Relaxed point defects in CsZn4Ga3Al2Se9Te3 (P1)

Each is one defect in a periodic cell, named by the atoms that it adds and removes. Nearby atoms may have rearranged, and its site needn't be the most stable one. Unless it was free, the lattice is the bulk crystal's, which may come from another functional.

Se in place of one Al atom (Al5Cs3Ga9Se28Te9Zn12, charge +1), relaxed in r2SCAN+rVV10:
66
Lattice="-6.2228 3.6155 -7.6853 -5.4172 4.8501 7.6884 8.8761 12.0902 -7.6797" pbc="T T T"
Ga 1.657 12.582 -11.976
Zn 0.022 17.556 -10.239
Se 2.542 13.778 -10.025
Se -0.9 15.432 -9.449
Al 4.349 12.444 -9.194
Se -1.801 8.851 -8.909
Se 3.518 10.449 -8.252
Ga -0.055 7.493 -8.029
Ga -2.777 15.932 -8.035
Cs 0.001 12.051 -7.769
Zn -3.562 9.255 -7.257
Te -3.477 13.596 -7.08
Te 5.462 13.612 -7.089
Te -4.567 6.812 -6.687
Te 1.638 15.319 -6.667
Te 0.948 8.822 -5.98
Te -1.773 17.275 -5.981
Ga -2.683 5.617 -5.272
Se -2.676 10.405 -5.312
Se 6.271 10.435 -5.282
Ga -5.399 14.123 -5.318
Ga 3.5 14.103 -5.349
Se -3.619 3.466 -4.865
Se -6.342 11.974 -4.829
Se 2.57 11.968 -4.833
Al 2.68 7.253 -4.705
Al -0.054 15.697 -4.713
Se -6.298 7.183 -4.644
Se -7.177 4.872 -4.286
Ga -1.039 8.985 -4.297
Se 1.768 5.12 -4.247
Se -0.961 13.575 -4.213
Zn -4.516 10.838 -3.729
Zn 4.356 10.754 -3.74
Se 4.38 15.328 -3.457
Se -1.875 6.889 -3.41
Se -4.581 15.342 -3.401
Zn -5.258 3.816 -3.091
Zn -8.03 12.415 -3.122
Zn 0.889 12.4 -3.1
Se 3.559 8.533 -2.889
Se 0.852 16.993 -2.914
Se -5.228 8.649 -2.726
Zn 0.059 5.529 -2.568
Zn -2.641 14.036 -2.517
Se -9.055 10.202 -2.381
Se -0.167 10.208 -2.362
Se -0.868 3.369 -1.808
Se -3.584 11.883 -1.741
Al -7.283 8.859 -1.497
Al 1.619 8.856 -1.513
Se -4.46 5.269 -1.313
Se 1.762 13.728 -1.252
Se -8.085 6.797 -0.662
Se 0.771 6.825 -0.618
Ga -2.777 3.84 -0.438
Cs 3.483 16.846 -0.163
Cs -2.683 8.532 -0.085
Zn -6.204 5.57 0.4
Zn 0.014 14.088 0.431
Te -6.203 10.007 0.626
Te -1.023 11.745 1.051
Te -1.797 5.298 1.561
Se -5.333 6.787 2.337
Ga -3.728 5.353 3.364
Zn -7.22 7.113 3.907

Te in place of one Cs atom (Al6Cs2Ga9Se27Te10Zn12, charge +1), loosely relaxed in r2SCAN+rVV10:
66
Lattice="-6.2228 3.6155 -7.6853 -5.4172 4.8501 7.6884 8.8761 12.0902 -7.6797" pbc="T T T"
Ga 1.705 12.521 -11.98
Zn 0.037 17.593 -10.27
Se 2.544 13.775 -10.062
Se -0.87 15.425 -9.489
Al 4.35 12.464 -9.207
Se -1.818 8.934 -9.005
Se 3.523 10.428 -8.256
Ga -2.732 15.901 -8.063
Ga -0.213 7.544 -8.004
Cs 0.032 12.064 -7.804
Zn -3.558 9.201 -7.284
Te -3.435 13.552 -7.103
Te 5.486 13.583 -7.102
Te -4.52 6.813 -6.703
Te 1.67 15.311 -6.679
Te 0.898 8.84 -5.973
Te -1.748 17.227 -5.994
Ga 3.538 14.095 -5.363
Se 6.268 10.307 -5.301
Se -2.667 10.377 -5.314
Ga -5.262 13.95 -5.268
Ga -2.756 5.631 -5.221
Se 2.598 11.943 -4.88
Se -3.615 3.448 -4.842
Al -6.292 7.194 -4.797
Se -6.311 11.877 -4.824
Al 2.639 7.284 -4.702
Al -0.009 15.665 -4.724
Se -7.148 5.049 -4.277
Se 1.822 5.088 -4.239
Ga -1.077 8.963 -4.235
Se -0.921 13.522 -4.249
Zn -4.574 10.531 -3.8
Zn 4.364 10.743 -3.757
Se 4.361 15.34 -3.473
Se -1.876 6.86 -3.367
Se -4.52 15.249 -3.385
Zn -5.304 3.906 -3.106
Zn -7.986 12.31 -3.107
Zn 0.922 12.313 -3.14
Se -5.329 8.375 -2.929
Se 3.52 8.546 -2.887
Se 0.851 16.962 -2.911
Zn 0.007 5.479 -2.541
Zn -2.512 14.04 -2.538
Se -9.041 10.148 -2.412
Se -0.186 10.21 -2.324
Se -0.851 3.314 -1.807
Se -3.704 11.803 -1.769
Al -7.29 8.731 -1.615
Al 1.576 8.819 -1.497
Se -4.419 5.242 -1.294
Se 1.822 13.691 -1.327
Se -8.113 6.762 -0.623
Se 0.777 6.779 -0.628
Ga -2.726 3.855 -0.392
Zn 0.113 14.191 0.287
Zn -6.165 5.581 0.38
Te -3.178 10.21 0.419
Te -6.269 9.982 0.534
Te -0.866 11.794 1.178
Te -1.713 5.246 1.619
Se -5.331 6.802 2.321
Ga -3.708 5.347 3.297
Zn -7.201 7.083 3.892
Cs -5.341 4.785 7.564

Te in place of one Cs atom (Al6Cs2Ga9Se27Te10Zn12, charge +3), loosely relaxed in r2SCAN+rVV10:
66
Lattice="-6.2228 3.6155 -7.6853 -5.4172 4.8501 7.6884 8.8761 12.0902 -7.6797" pbc="T T T"
Ga 1.628 12.57 -12.048
Zn 0.033 17.633 -10.245
Se 2.503 13.794 -10.096
Se -0.87 15.493 -9.491
Al 4.276 12.438 -9.216
Se -1.538 8.785 -8.912
Se 3.452 10.393 -8.353
Ga -2.78 15.926 -8.101
Cs 0.068 12.116 -7.798
Zn -3.28 9.065 -7.231
Te -3.472 13.558 -7.128
Te 5.426 13.556 -7.082
Te -4.503 6.803 -6.751
Te 1.704 15.404 -6.657
Te -1.782 17.258 -6.027
Te 1.022 8.846 -5.93
Se -2.634 10.441 -5.378
Se 6.253 10.358 -5.442
Ga -5.418 14.093 -5.404
Ga 3.523 14.13 -5.342
Ga -2.822 5.671 -5.137
Se -3.668 3.48 -4.886
Se -6.345 11.923 -4.916
Se 2.596 11.999 -4.866
Al -6.237 7.25 -4.79
Al -0.064 15.716 -4.754
Al 2.814 7.374 -4.685
Se -7.164 5.14 -4.288
Ga -1.021 9.05 -4.293
Se -0.923 13.566 -4.326
Zn -4.531 10.751 -3.798
Zn 4.47 10.867 -3.84
Se 1.763 5.34 -3.67
Zn -2.055 2.293 -3.61
Se -4.589 15.303 -3.499
Se 4.372 15.412 -3.457
Se -2.059 7.048 -3.345
Zn 0.896 12.399 -3.156
Zn -5.387 3.89 -3.124
Se -5.283 8.502 -2.974
Zn -7.784 12.271 -3.025
Se 3.754 8.644 -2.933
Se 0.83 16.964 -2.901
Zn -2.631 14 -2.661
Zn -0.513 5.52 -2.417
Se -8.978 10.184 -2.357
Se -0.117 10.197 -2.362
Se -3.427 11.772 -1.878
Se -0.914 3.294 -1.743
Al 1.755 8.93 -1.653
Al -7.2 8.732 -1.623
Se -4.382 5.27 -1.369
Se 1.714 13.69 -1.279
Se 1.312 6.574 -1.177
Se -8.1 6.841 -0.596
Ga -5.12 12.409 -0.393
Ga -2.84 3.794 -0.337
Cs 3.442 16.835 -0.105
Zn -6.181 5.563 0.182
Zn -0.098 13.967 0.35
Te -6.188 10.094 0.632
Te -1.171 11.538 0.963
Te -3.899 8.686 1.449
Te -1.648 5.3 1.517
Se -5.361 6.681 2.372
Ga -3.486 5.301 3.361

Te in place of one Cs atom (Al6Cs2Ga9Se27Te10Zn12, charge -1), relaxed in r2SCAN+rVV10:
66
Lattice="-6.2228 3.6155 -7.6853 -5.4172 4.8501 7.6884 8.8761 12.0902 -7.6797" pbc="T T T"
Ga 1.636 12.607 -12.028
Zn 0.078 17.587 -10.286
Se 2.515 13.806 -10.081
Se -0.902 15.457 -9.488
Al 4.279 12.451 -9.183
Se -1.696 8.87 -8.972
Se 3.464 10.429 -8.286
Ga -2.772 15.948 -8.058
Cs 0.015 12.041 -7.767
Zn -3.434 9.203 -7.277
Te -3.451 13.612 -7.088
Te 5.425 13.616 -7.099
Te -4.366 6.793 -6.69
Te 1.664 15.361 -6.656
Te 0.942 8.765 -5.961
Te -1.758 17.299 -6.002
Se 6.246 10.431 -5.353
Ga -5.431 14.106 -5.362
Se -2.603 10.395 -5.311
Ga 3.507 14.117 -5.328
Ga -2.596 5.619 -5.143
Al -6.265 7.24 -4.892
Se -3.559 3.466 -4.816
Se -6.324 11.957 -4.845
Se 2.57 11.974 -4.836
Al 2.674 7.184 -4.71
Al -0.044 15.711 -4.72
Se -7.119 5.091 -4.328
Ga -1.025 8.973 -4.229
Se -0.938 13.588 -4.239
Se 1.721 5.116 -4.106
Zn 4.367 10.739 -3.772
Zn -4.518 10.762 -3.763
Se -4.601 15.373 -3.47
Se 4.388 15.337 -3.445
Se -1.841 6.902 -3.275
Zn -5.312 3.902 -3.128
Se -5.32 8.468 -3.095
Zn -8.011 12.389 -3.136
Zn 0.889 12.382 -3.093
Se 3.568 8.519 -2.917
Se 0.799 16.952 -2.858
Zn -2.684 14.057 -2.594
Zn 0.096 5.564 -2.392
Se -8.986 10.155 -2.397
Se -0.129 10.206 -2.323
Se -3.519 11.912 -1.851
Se -0.844 3.362 -1.723
Al -7.19 8.751 -1.658
Al 1.648 8.832 -1.498
Se -4.461 5.243 -1.321
Se 1.737 13.73 -1.24
Se -8.065 6.798 -0.659
Se 0.86 6.844 -0.48
Ga -2.773 3.873 -0.398
Ga -5.373 12.347 -0.428
Te -3.589 8.742 0.102
Zn -6.138 5.64 0.408
Zn -0.063 14.005 0.445
Te -6.017 9.926 0.467
Te -1.082 11.655 0.993
Te -1.753 5.273 1.579
Se -5.419 6.735 2.467
Ga -3.687 5.362 3.345
Zn -7.234 7.065 4.036
Cs -5.346 4.83 7.55

Te in place of one Cs atom (Al6Cs2Ga9Se27Te10Zn12, charge +2, atomic moments summing to 0.6 μB), loosely relaxed in r2SCAN+rVV10:
66
Lattice="-6.2228 3.6155 -7.6853 -5.4172 4.8501 7.6884 8.8761 12.0902 -7.6797" pbc="T T T"
Ga 1.708 12.5 -11.974
Zn 0.039 17.598 -10.272
Se 2.528 13.77 -10.063
Se -0.864 15.434 -9.479
Al 4.355 12.478 -9.219
Se -1.826 8.943 -9.007
Se 3.518 10.439 -8.268
Ga -2.729 15.917 -8.057
Ga -0.236 7.559 -7.983
Cs 0.038 12.083 -7.788
Zn -3.56 9.205 -7.269
Te -3.445 13.57 -7.093
Te 5.494 13.573 -7.104
Te -4.502 6.804 -6.708
Te 1.683 15.322 -6.684
Te 0.902 8.84 -5.962
Te -1.749 17.241 -5.989
Ga 3.546 14.103 -5.37
Se 6.221 10.228 -5.298
Se -2.662 10.391 -5.31
Ga -5.287 13.96 -5.281
Ga -2.781 5.629 -5.168
Se 2.596 11.949 -4.891
Se -3.609 3.44 -4.84
Al -6.295 7.172 -4.802
Se -6.307 11.878 -4.811
Al 0.001 15.676 -4.733
Al 2.636 7.333 -4.621
Se -7.155 5.03 -4.286
Se 1.82 5.122 -4.282
Se -0.914 13.526 -4.263
Ga -1.085 8.965 -4.225
Zn -4.568 10.518 -3.8
Zn 4.358 10.778 -3.744
Se 4.367 15.353 -3.479
Se -4.538 15.228 -3.38
Se -1.885 6.872 -3.338
Zn -5.318 3.888 -3.109
Zn -7.999 12.306 -3.112
Zn 0.929 12.333 -3.149
Se -5.32 8.364 -2.935
Se 0.862 16.965 -2.915
Se 3.531 8.582 -2.836
Zn -2.489 14.065 -2.557
Zn -0.014 5.47 -2.545
Se -9.034 10.152 -2.408
Se -0.193 10.223 -2.317
Se -0.835 3.307 -1.809
Se -3.705 11.767 -1.7
Al -7.279 8.725 -1.626
Al 1.563 8.832 -1.472
Se -4.413 5.232 -1.309
Se 1.831 13.703 -1.341
Se -8.113 6.771 -0.622
Se 0.783 6.768 -0.642
Ga -2.725 3.841 -0.4
Zn 0.111 14.203 0.241
Te -3.136 10.007 0.316
Zn -6.159 5.591 0.358
Te -6.24 9.996 0.556
Te -0.964 11.806 1.181
Te -1.699 5.235 1.605
Se -5.308 6.823 2.301
Ga -3.687 5.351 3.291
Zn -7.182 7.082 3.887
Cs -5.342 4.778 7.558

Te in place of one Cs atom (Al6Cs2Ga9Se27Te10Zn12, charge -2, atomic moments summing to 0.6 μB), loosely relaxed in r2SCAN+rVV10:
66
Lattice="-6.2228 3.6155 -7.6853 -5.4172 4.8501 7.6884 8.8761 12.0902 -7.6797" pbc="T T T"
Ga 1.63 12.606 -12.016
Zn 0.06 17.621 -10.253
Se 2.502 13.81 -10.077
Se -0.91 15.467 -9.478
Al 4.276 12.463 -9.194
Se -1.667 8.774 -8.891
Se 3.461 10.441 -8.29
Ga -2.781 15.944 -8.047
Cs 0.004 12.003 -7.756
Zn -3.475 9.168 -7.263
Te -3.462 13.606 -7.082
Te 5.418 13.645 -7.117
Te -4.496 6.831 -6.695
Te 1.65 15.36 -6.651
Te -1.771 17.302 -6.001
Te 0.917 8.739 -5.934
Ga -2.482 5.655 -5.397
Ga -5.453 14.084 -5.359
Se -2.615 10.384 -5.302
Se 6.242 10.432 -5.348
Ga 3.516 14.137 -5.329
Se -3.6 3.528 -4.86
Al -6.324 7.261 -4.877
Se -6.326 11.939 -4.824
Se 2.583 11.99 -4.835
Al 2.67 7.196 -4.693
Al -0.05 15.726 -4.71
Se -7.174 5.105 -4.304
Ga -1.065 8.937 -4.189
Se -0.943 13.604 -4.221
Se 1.757 5.105 -4.11
Zn 4.369 10.739 -3.762
Zn -4.514 10.742 -3.735
Se -4.62 15.37 -3.473
Se 4.368 15.363 -3.435
Se -1.929 6.881 -3.313
Zn -5.315 3.924 -3.169
Se -5.35 8.469 -3.081
Zn -7.997 12.374 -3.091
Zn 0.895 12.385 -3.096
Se 3.579 8.521 -2.898
Se 0.799 17.005 -2.878
Zn -2.713 14.05 -2.581
Zn 0.028 5.596 -2.463
Se -8.979 10.156 -2.344
Se -0.116 10.23 -2.332
Se -0.895 3.393 -1.757
Se -3.51 11.904 -1.835
Al -7.141 8.793 -1.556
Al 1.635 8.838 -1.501
Se -4.507 5.251 -1.336
Se 1.732 13.735 -1.231
Se -8.074 6.814 -0.627
Se 0.861 6.835 -0.53
Ga -2.797 3.924 -0.398
Ga -5.367 12.191 -0.35
Te -3.091 8.552 -0.17
Zn -6.147 5.644 0.422
Zn -0.075 14.005 0.451
Te -5.803 9.755 0.564
Te -1.098 11.662 1.001
Te -1.773 5.3 1.592
Se -5.395 6.771 2.454
Ga -3.676 5.393 3.367
Zn -7.281 7.153 3.963
Cs -5.344 4.862 7.572

Te in place of one Zn atom (Al6Cs3Ga9Se27Te10Zn11, charge +2), relaxed in r2SCAN+rVV10:
66
Lattice="-6.2228 3.6155 -7.6853 -5.4172 4.8501 7.6884 8.8761 12.0902 -7.6797" pbc="T T T"
Ga 1.617 12.56 -11.977
Zn 0.005 17.61 -10.172
Se 2.519 13.807 -10.04
Se -0.896 15.457 -9.442
Al 4.196 12.41 -9.087
Se -1.749 8.876 -8.944
Se 3.429 10.371 -8.228
Ga -0.026 7.505 -8.058
Ga -2.777 15.925 -8.034
Cs -0.025 12.056 -7.765
Zn -3.511 9.243 -7.297
Te -3.477 13.592 -7.078
Te 5.438 13.558 -7.044
Te -4.601 6.876 -6.713
Te 1.653 15.356 -6.602
Te 0.959 8.828 -5.989
Te -1.772 17.266 -5.941
Ga -2.618 5.813 -5.442
Se -2.678 10.408 -5.33
Se 6.263 10.416 -5.306
Ga -5.408 14.109 -5.321
Ga 3.487 14.094 -5.282
Se -3.743 3.715 -4.868
Se -6.348 11.959 -4.845
Se 2.571 11.956 -4.819
Al -6.216 7.229 -4.691
Al 2.687 7.258 -4.719
Al -0.132 15.607 -4.709
Se 1.79 5.106 -4.258
Ga -1.018 9.035 -4.312
Se -7.187 5.123 -4.23
Se -0.99 13.486 -4.227
Zn -4.545 10.771 -3.756
Zn 4.379 10.751 -3.736
Se -1.863 6.909 -3.459
Se -4.597 15.323 -3.397
Se 4.34 15.368 -3.41
Zn -8.001 12.404 -3.111
Zn 0.891 12.387 -3.089
Zn -5.454 3.943 -3.004
Se -5.339 8.526 -2.9
Se 3.573 8.53 -2.9
Se 0.732 16.696 -2.706
Zn 0.134 5.69 -2.634
Zn -2.677 13.979 -2.54
Se -9.049 10.188 -2.367
Se -0.153 10.215 -2.36
Se -0.864 3.404 -1.784
Se -3.59 11.824 -1.779
Al -7.265 8.836 -1.508
Al 1.638 8.866 -1.526
Se -4.4 5.276 -1.287
Se 1.745 13.719 -1.231
Se -8.092 6.823 -0.563
Se 0.789 6.835 -0.612
Ga -2.838 3.811 -0.283
Cs -2.609 8.509 -0.158
Cs 3.49 16.834 -0.074
Zn -6.193 5.564 0.353
Zn -0.023 14.052 0.451
Te -6.127 9.993 0.588
Te -1.038 11.709 1.036
Te -1.663 5.198 1.635
Se -5.01 6.819 2.164
Ga -3.587 5.297 3.402
Te -7.257 7.052 3.791

Te in place of one Ga atom (Al6Cs3Ga8Se27Te10Zn12, charge +3), relaxed in r2SCAN+rVV10:
66
Lattice="-6.2228 3.6155 -7.6853 -5.4172 4.8501 7.6884 8.8761 12.0902 -7.6797" pbc="T T T"
Ga 1.603 12.602 -11.812
Zn 0.027 17.643 -10.292
Se 2.441 13.736 -9.841
Se -0.856 15.49 -9.458
Al 4.312 12.415 -9.103
Se -1.783 8.923 -8.999
Ga -2.856 15.912 -8.316
Se 3.497 10.395 -8.21
Ga -0.041 7.627 -8.092
Cs -0.024 12.075 -7.722
Zn -3.475 9.335 -7.317
Te 5.467 13.59 -7.053
Te -3.427 13.703 -7.056
Te -4.604 6.911 -6.704
Te 1.633 15.342 -6.621
Te 1.003 8.874 -6.02
Te -1.665 17.393 -5.729
Se 6.317 10.424 -5.271
Se -2.697 10.478 -5.329
Ga -5.409 14.13 -5.305
Ga 3.52 14.123 -5.337
Te -2.692 5.533 -5.219
Se -4.003 2.721 -4.982
Se -6.337 11.971 -4.862
Se 2.586 11.988 -4.801
Al -6.315 7.217 -4.651
Al 2.699 7.269 -4.712
Al 0.074 15.665 -4.567
Ga -0.948 9.2 -4.365
Se -7.12 5.047 -4.262
Se 1.767 5.137 -4.277
Se -0.966 13.584 -4.202
Zn 4.395 10.77 -3.763
Zn -4.577 10.782 -3.737
Se -1.728 7.064 -3.402
Se -4.561 15.302 -3.38
Se 4.344 15.373 -3.447
Zn -8.032 12.399 -3.159
Zn -5.439 3.698 -3.065
Zn 0.903 12.447 -3.096
Se -5.353 8.531 -2.894
Se 3.586 8.559 -2.901
Se 0.895 16.91 -2.728
Zn 0.163 5.528 -2.531
Zn -2.63 13.987 -2.476
Se -9.095 10.224 -2.414
Se -0.149 10.257 -2.33
Se -0.935 3.406 -1.931
Se -3.605 11.799 -1.744
Al -7.359 8.815 -1.605
Al 1.667 8.899 -1.521
Se -4.438 5.181 -1.402
Se 1.749 13.836 -1.239
Se -8.113 6.804 -0.645
Se 0.79 6.875 -0.597
Ga -2.769 3.806 -0.414
Cs -2.651 8.431 -0.028
Zn -6.185 5.558 0.313
Te -6.114 10.039 0.498
Zn -0.005 14.065 0.495
Te -1.023 11.72 1.037
Te -1.727 5.164 1.638
Se -5.367 6.787 2.281
Ga -3.743 5.37 3.334
Zn -7.242 6.903 3.874
Cs -5.385 4.815 7.512

Te in place of one Ga atom (Al6Cs3Ga8Se27Te10Zn12, charge +1), relaxed in r2SCAN+rVV10:
66
Lattice="-6.2228 3.6155 -7.6853 -5.4172 4.8501 7.6884 8.8761 12.0902 -7.6797" pbc="T T T"
Ga 1.629 12.577 -11.973
Zn -0.003 17.603 -10.26
Se 2.495 13.772 -10.015
Se -0.905 15.462 -9.459
Al 4.303 12.439 -9.184
Se -1.752 8.866 -8.968
Se 3.486 10.419 -8.278
Ga -0.023 7.492 -8.111
Ga -2.773 15.948 -8.041
Cs -0.003 12.045 -7.755
Zn -3.453 9.218 -7.266
Te 5.447 13.588 -7.095
Te -3.446 13.622 -7.043
Te -4.591 6.795 -6.774
Te 1.629 15.333 -6.673
Te 0.909 8.781 -5.974
Te -1.771 17.276 -5.952
Ga 3.491 14.102 -5.364
Se -2.646 10.395 -5.303
Se 6.261 10.419 -5.302
Ga -5.405 14.126 -5.313
Te -2.553 5.589 -5.185
Se -3.769 3.281 -4.842
Al -6.307 7.193 -4.77
Se -6.344 11.979 -4.827
Se 2.57 11.966 -4.839
Al 2.67 7.258 -4.692
Al -0.043 15.692 -4.707
Se -7.175 5.061 -4.276
Se 1.711 5.148 -4.203
Ga -0.996 9.073 -4.198
Se -0.931 13.566 -4.229
Zn -4.54 10.764 -3.766
Zn 4.368 10.766 -3.75
Se 4.322 15.344 -3.469
Se -4.576 15.331 -3.399
Zn -8.057 12.403 -3.138
Zn 0.935 12.45 -3.088
Zn -5.424 3.874 -3.042
Se -1.831 7.144 -3.014
Se -5.338 8.48 -3.029
Se 3.574 8.541 -2.891
Se 0.833 16.967 -2.876
Zn -2.634 14.002 -2.559
Zn 0.08 5.607 -2.462
Se -9.077 10.189 -2.427
Se -0.079 10.284 -2.299
Se -0.889 3.411 -1.814
Se -3.554 11.836 -1.803
Al -7.297 8.78 -1.687
Al 1.672 8.868 -1.473
Se -4.458 5.261 -1.305
Se 1.767 13.761 -1.221
Se -8.128 6.818 -0.656
Se 0.858 6.841 -0.517
Ga -2.793 3.832 -0.398
Cs 3.457 16.845 -0.156
Cs -2.611 8.499 0.091
Te -6.014 9.892 0.297
Zn -6.234 5.587 0.369
Zn -0.017 14.08 0.436
Te -1.043 11.737 1.059
Te -1.766 5.173 1.64
Se -5.372 6.799 2.319
Ga -3.761 5.355 3.341
Zn -7.216 7.042 3.93

Te in place of one Ga atom (Al6Cs3Ga8Se27Te10Zn12, charge +2, atomic moments summing to 0.7 μB), relaxed in r2SCAN+rVV10:
66
Lattice="-6.2228 3.6155 -7.6853 -5.4172 4.8501 7.6884 8.8761 12.0902 -7.6797" pbc="T T T"
Ga 1.605 12.582 -11.909
Zn 0.004 17.606 -10.264
Se 2.485 13.76 -9.959
Se -0.883 15.469 -9.446
Al 4.31 12.425 -9.161
Se -1.773 8.887 -8.976
Se 3.489 10.412 -8.249
Ga -0.033 7.567 -8.085
Ga -2.765 15.991 -8.086
Cs -0.002 12.065 -7.747
Zn -3.46 9.273 -7.274
Te 5.455 13.585 -7.084
Te -3.435 13.669 -7.042
Te -4.613 6.846 -6.734
Te 1.635 15.322 -6.661
Te 0.969 8.833 -5.992
Te -1.756 17.289 -5.875
Ga 3.504 14.1 -5.352
Se -2.669 10.44 -5.306
Se 6.273 10.422 -5.282
Ga -5.404 14.123 -5.309
Te -2.657 5.517 -5.211
Se -3.85 3.089 -4.954
Se -6.345 11.971 -4.843
Se 2.575 11.967 -4.82
Al -6.326 7.206 -4.701
Al 2.695 7.262 -4.697
Al -0.002 15.673 -4.665
Se -7.157 5.055 -4.266
Ga -0.959 9.145 -4.279
Se 1.741 5.142 -4.243
Se -0.949 13.563 -4.211
Zn -4.562 10.773 -3.748
Zn 4.376 10.767 -3.739
Se 4.331 15.35 -3.46
Se -4.575 15.311 -3.383
Se -1.764 7.104 -3.222
Zn -5.411 3.803 -3.075
Zn -8.048 12.398 -3.149
Zn 0.929 12.452 -3.084
Se -5.352 8.508 -2.949
Se 3.581 8.546 -2.887
Se 0.855 16.951 -2.84
Zn 0.13 5.578 -2.498
Zn -2.636 13.99 -2.516
Se -9.094 10.203 -2.419
Se -0.111 10.271 -2.304
Se -0.907 3.414 -1.869
Se -3.587 11.808 -1.761
Al -7.344 8.79 -1.64
Al 1.678 8.893 -1.48
Se -4.439 5.228 -1.357
Se 1.764 13.789 -1.227
Se -8.122 6.801 -0.642
Se 0.831 6.857 -0.55
Ga -2.78 3.819 -0.402
Cs 3.449 16.864 -0.179
Cs -2.619 8.465 0.017
Zn -6.203 5.558 0.337
Te -6.067 9.958 0.41
Zn -0.006 14.082 0.455
Te -1.028 11.734 1.049
Te -1.748 5.175 1.643
Se -5.365 6.791 2.292
Ga -3.758 5.356 3.338
Zn -7.229 6.997 3.891

Te in place of one Al atom (Al5Cs3Ga9Se27Te10Zn12, charge +3), loosely relaxed in r2SCAN+rVV10:
66
Lattice="-6.2228 3.6155 -7.6853 -5.4172 4.8501 7.6884 8.8761 12.0902 -7.6797" pbc="T T T"
Se 0.154 14.159 -12.693
Se 1.378 16.269 -12.1
Ga 1.802 12.514 -11.811
Zn -0.037 17.375 -10.31
Se 2.602 13.681 -9.867
Se -0.941 15.376 -9.292
Al 4.46 12.381 -9.186
Se -1.824 8.83 -8.912
Se 3.538 10.457 -8.197
Ga -0.083 7.476 -8.015
Ga -2.815 15.957 -7.924
Cs -0.041 12.049 -7.703
Zn -3.558 9.382 -7.28
Te 5.49 13.637 -7.122
Te -3.504 13.625 -7.004
Te -4.476 6.88 -6.749
Te 1.627 15.307 -6.688
Te 0.931 8.838 -5.987
Te -1.753 17.326 -5.93
Ga 3.491 14.086 -5.403
Ga -2.636 5.614 -5.271
Se -2.651 10.47 -5.326
Ga -5.386 14.158 -5.242
Se -3.628 3.479 -4.907
Se -6.382 12.024 -4.846
Se 2.574 11.957 -4.819
Te -6.343 7.117 -4.703
Al 2.653 7.325 -4.659
Al -0.021 15.707 -4.707
Se 1.759 5.17 -4.281
Ga -1.035 9.04 -4.282
Se -0.958 13.606 -4.185
Zn -4.49 10.969 -3.808
Zn 4.226 10.8 -3.536
Se 4.405 15.259 -3.502
Se -1.889 6.934 -3.422
Se -4.58 15.335 -3.293
Zn -5.328 3.639 -3.131
Zn -8.072 12.443 -3.138
Zn 0.893 12.447 -3.088
Se -5.327 8.691 -2.923
Se 0.936 16.997 -2.935
Se 3.532 8.545 -2.806
Zn 0.06 5.592 -2.592
Zn -2.616 14.014 -2.464
Se -9.085 10.206 -2.42
Se -0.177 10.27 -2.34
Se -0.836 3.396 -1.871
Se -3.609 11.848 -1.731
Al -7.348 8.836 -1.53
Al 1.579 8.911 -1.454
Se -4.503 5.241 -1.434
Se 1.857 13.809 -1.272
Se -8.046 6.696 -0.823
Ga -2.798 3.811 -0.589
Se 0.728 6.859 -0.607
Cs -2.614 8.639 -0.043
Zn -6.185 5.523 0.338
Zn 0.088 14.187 0.283
Te -6.199 9.951 0.576
Te -0.915 11.961 1.19
Te -1.808 5.26 1.568
Se -5.304 6.77 2.257
Ga -3.788 5.323 3.378
Zn -7.199 7.131 3.85
Cs -5.291 4.786 7.431

Te in place of one Al atom (Al5Cs3Ga9Se27Te10Zn12, charge +1), loosely relaxed in r2SCAN+rVV10:
66
Lattice="-6.2228 3.6155 -7.6853 -5.4172 4.8501 7.6884 8.8761 12.0902 -7.6797" pbc="T T T"
Ga 1.651 12.568 -11.98
Se 1.646 16.784 -12.004
Zn 0.024 17.511 -10.276
Se 2.535 13.736 -10.015
Se -0.916 15.418 -9.444
Al 4.357 12.426 -9.195
Se -1.798 8.856 -8.903
Se 3.52 10.447 -8.238
Ga -0.049 7.509 -8.015
Ga -2.785 15.927 -8.027
Cs 0 12.043 -7.759
Zn -3.552 9.289 -7.252
Te -3.482 13.591 -7.075
Te 5.463 13.625 -7.11
Te -4.543 6.829 -6.685
Te 1.633 15.321 -6.676
Te 0.952 8.833 -5.964
Te -1.774 17.288 -5.985
Ga 3.5 14.103 -5.368
Se -2.662 10.419 -5.298
Se 6.247 10.395 -5.29
Ga -5.396 14.12 -5.309
Ga -2.667 5.616 -5.248
Se -3.628 3.467 -4.875
Se -6.33 11.971 -4.819
Se 2.57 11.971 -4.834
Al 2.679 7.252 -4.695
Al -0.057 15.699 -4.721
Te -6.382 7.183 -4.561
Ga -1.035 8.993 -4.278
Se 1.775 5.116 -4.235
Se -0.962 13.581 -4.21
Zn 4.345 10.741 -3.74
Zn -4.488 10.885 -3.702
Se 4.402 15.324 -3.487
Se -1.874 6.899 -3.387
Se -4.583 15.336 -3.393
Zn -5.288 3.76 -3.097
Zn -8.02 12.411 -3.115
Zn 0.889 12.405 -3.103
Se 3.561 8.526 -2.877
Se 0.855 16.99 -2.923
Zn 0.062 5.53 -2.563
Se -5.131 8.739 -2.619
Zn -2.635 14.052 -2.508
Se -9.025 10.187 -2.406
Se -0.162 10.217 -2.346
Se -0.867 3.366 -1.821
Se -3.561 11.918 -1.71
Al -7.242 8.883 -1.477
Al 1.619 8.855 -1.508
Se -4.495 5.262 -1.361
Se 1.769 13.728 -1.255
Se -8.068 6.793 -0.723
Se 0.769 6.827 -0.611
Ga -2.803 3.844 -0.495
Cs 3.499 16.845 -0.187
Cs -2.655 8.576 -0.056
Zn -6.211 5.57 0.377
Zn 0.013 14.069 0.414
Te -6.195 10.026 0.658
Te -1.023 11.738 1.064
Te -1.871 5.362 1.47
Se -5.36 6.792 2.322
Ga -3.741 5.367 3.334
Zn -7.232 7.113 3.897
